Relaxed surfaces of Sc5Hf5C2N8 (Cmmm)

Miller indices refer to the conventional cell with roughly a = 4.5 Å, b = 22.6 Å, c = 4.5 Å. A slab's termination, or an adsorbate's site, needn't be the most stable one. Unless it was free, the lattice is the bulk crystal's, which may come from another functional.

A (010) slab (2 C, 5 Hf, 8 N and 5 Sc atoms), relaxed in r2SCAN:
20
Lattice="4.537 0 0 0 4.5359 0 0 0 24.1273" pbc="T T F"
Sc 0 0 7.567
N 2.269 0 7.57
N 0 2.268 7.571
Sc 2.269 2.268 7.587
N 0 0 9.718
N 2.269 2.268 9.736
Hf 2.269 0 9.804
Hf 0 2.268 9.804
Sc 0 0 12.064
C 2.269 0 12.064
C 0 2.268 12.064
Hf 2.269 2.268 12.064
Hf 2.269 0 14.323
Hf 0 2.268 14.323
N 0 0 14.41
N 2.269 2.268 14.391
Sc 2.269 2.268 16.541
Sc 0 0 16.56
N 2.269 0 16.557
N 0 2.268 16.557

A (010) slab with H added as an adsorbate (4 C, 1 H, 10 Hf, 16 N and 10 Sc atoms), relaxed in r2SCAN with the first 24 atoms held:
41
Lattice="4.537 4.5359 0 -4.537 4.5359 0 0 0 24.1273" pbc="T T F"
Sc 0 0 6.317
Sc -2.269 2.268 6.337
N 0 2.268 6.321
Sc 2.269 2.268 6.337
N -2.269 4.536 6.32
Sc 0 4.536 6.317
N 2.269 4.536 6.32
N 0 6.804 6.321
N 0 0 8.468
N -2.269 2.268 8.486
N 2.269 2.268 8.486
N 0 4.536 8.468
Hf 0 2.268 8.554
Hf -2.269 4.536 8.554
Hf 2.269 4.536 8.554
Hf 0 6.804 8.554
Sc 0 0 10.814
Hf -2.269 2.268 10.814
C 0 2.268 10.814
Hf 2.269 2.268 10.814
C -2.269 4.536 10.814
Sc 0 4.536 10.814
C 2.269 4.536 10.814
C 0 6.804 10.814
N -2.269 2.268 13.139
Hf 0.017 2.268 13.103
N 2.269 2.268 13.123
Hf 2.269 4.519 13.103
Hf -2.269 4.553 13.103
Hf -0.017 6.804 13.103
N 0 0 13.17
N 0 4.536 13.17
Sc -2.269 2.268 15.312
N -0.025 2.268 15.278
N -2.269 4.511 15.278
N 2.269 4.561 15.278
N 0.025 6.804 15.278
Sc 0 0 15.367
Sc 0 4.536 15.367
Sc 2.269 2.268 15.567
H 2.269 2.268 17.443

A (010) slab with H added as an adsorbate (4 C, 1 H, 10 Hf, 16 N and 10 Sc atoms), relaxed in r2SCAN with the first 24 atoms held:
41
Lattice="4.537 4.5359 0 -4.537 4.5359 0 0 0 24.1273" pbc="T T F"
Sc 0 0 6.317
Sc -2.269 2.268 6.337
N 0 2.268 6.321
Sc 2.269 2.268 6.337
N -2.269 4.536 6.32
Sc 0 4.536 6.317
N 2.269 4.536 6.32
N 0 6.804 6.321
N 0 0 8.468
N -2.269 2.268 8.486
N 2.269 2.268 8.486
N 0 4.536 8.468
Hf 0 2.268 8.554
Hf -2.269 4.536 8.554
Hf 2.269 4.536 8.554
Hf 0 6.804 8.554
Sc 0 0 10.814
Hf -2.269 2.268 10.814
C 0 2.268 10.814
Hf 2.269 2.268 10.814
C -2.269 4.536 10.814
Sc 0 4.536 10.814
C 2.269 4.536 10.814
C 0 6.804 10.814
Hf 0.008 2.257 13.092
Hf -2.279 4.544 13.092
N 0.011 4.546 13.144
Hf 2.283 4.52 13.115
Hf -0.015 6.817 13.115
N 2.259 6.794 13.134
N 0.002 0.001 13.173
N 2.266 2.265 13.168
N -0.061 2.332 15.214
N -2.204 4.475 15.214
Sc -2.261 2.275 15.295
Sc -0.008 4.528 15.314
N 2.275 4.528 15.324
N -0.007 6.81 15.325
Sc 0.048 0.047 15.504
Sc 2.212 2.211 15.488
H 1.127 1.126 17.002

A (010) slab with H added as an adsorbate (4 C, 1 H, 10 Hf, 16 N and 10 Sc atoms), relaxed in r2SCAN with the first 24 atoms held:
41
Lattice="4.537 4.5359 0 -4.537 4.5359 0 0 0 24.1273" pbc="T T F"
Sc 0 0 6.317
Sc -2.269 2.268 6.337
N 0 2.268 6.321
Sc 2.269 2.268 6.337
N -2.269 4.536 6.32
Sc 0 4.536 6.317
N 2.269 4.536 6.32
N 0 6.804 6.321
N 0 0 8.468
N -2.269 2.268 8.486
N 2.269 2.268 8.486
N 0 4.536 8.468
Hf 0 2.268 8.554
Hf -2.269 4.536 8.554
Hf 2.269 4.536 8.554
Hf 0 6.804 8.554
Sc 0 0 10.814
Hf -2.269 2.268 10.814
C 0 2.268 10.814
Hf 2.269 2.268 10.814
C -2.269 4.536 10.814
Sc 0 4.536 10.814
C 2.269 4.536 10.814
C 0 6.804 10.814
Hf -2.269 4.536 13.012
Hf 2.269 4.536 13.035
N -2.269 2.277 13.143
Hf 0 2.268 13.057
N -2.269 6.795 13.143
Hf 0 6.804 13.057
N -4.527 4.536 13.165
N -0.01 4.536 13.165
N 0 2.268 15.334
Sc 2.269 2.328 15.269
Sc 0.062 4.536 15.288
N 2.269 4.536 15.327
Sc 4.475 4.536 15.288
Sc 2.269 6.744 15.269
N 0 6.804 15.334
N -2.269 4.536 15.469
H -2.269 4.536 16.5
